Relaxed surfaces of GaN3Mg3 (Cc)

Miller indices refer to the conventional cell with roughly a = 6.0 Å, b = 10.3 Å, c = 6.0 Å, beta = 109.5°. A slab's termination, or an adsorbate's site, needn't be the most stable one. Unless it was free, the lattice is the bulk crystal's, which may come from another functional.

A (001) slab (4 Ga, 12 Mg and 12 N atoms), relaxed in r2SCAN with the first 11 atoms held:
28
Lattice="6.0017 0 0 2.9466 5.2286 0 0 0 25.2875" pbc="T T F"
N 6.538 1.012 10.635
N 6.342 4.142 10.557
N 3.487 2.63 10.747
Mg 1.508 2.651 11.306
Mg 6.033 0.659 12.592
Mg 6.331 4.428 12.695
Ga 3.664 2.867 12.762
N 1.601 2.807 13.325
N 4.231 1.1 13.402
N 4.32 4.552 13.515
Mg 2.327 1.058 14.074
Mg 4.416 4.332 7.467
Ga 4.42 0.822 7.611
Mg 7.422 2.589 7.663
N 2.544 0.848 7.799
N 8.378 4.456 7.758
N 5.322 2.507 7.945
Mg 8.545 4.574 9.822
Mg 2.536 0.646 9.89
Ga 5.295 2.571 9.925
Mg 6.94 2.985 15.222
Mg 4.671 1.039 15.448
Ga 3.995 4.488 15.476
N 2.301 0.925 16.142
N 5.015 3.001 16.319
N 8.114 4.362 16.308
Mg 3.04 2.641 17.028
Mg 6.144 4.572 17.123
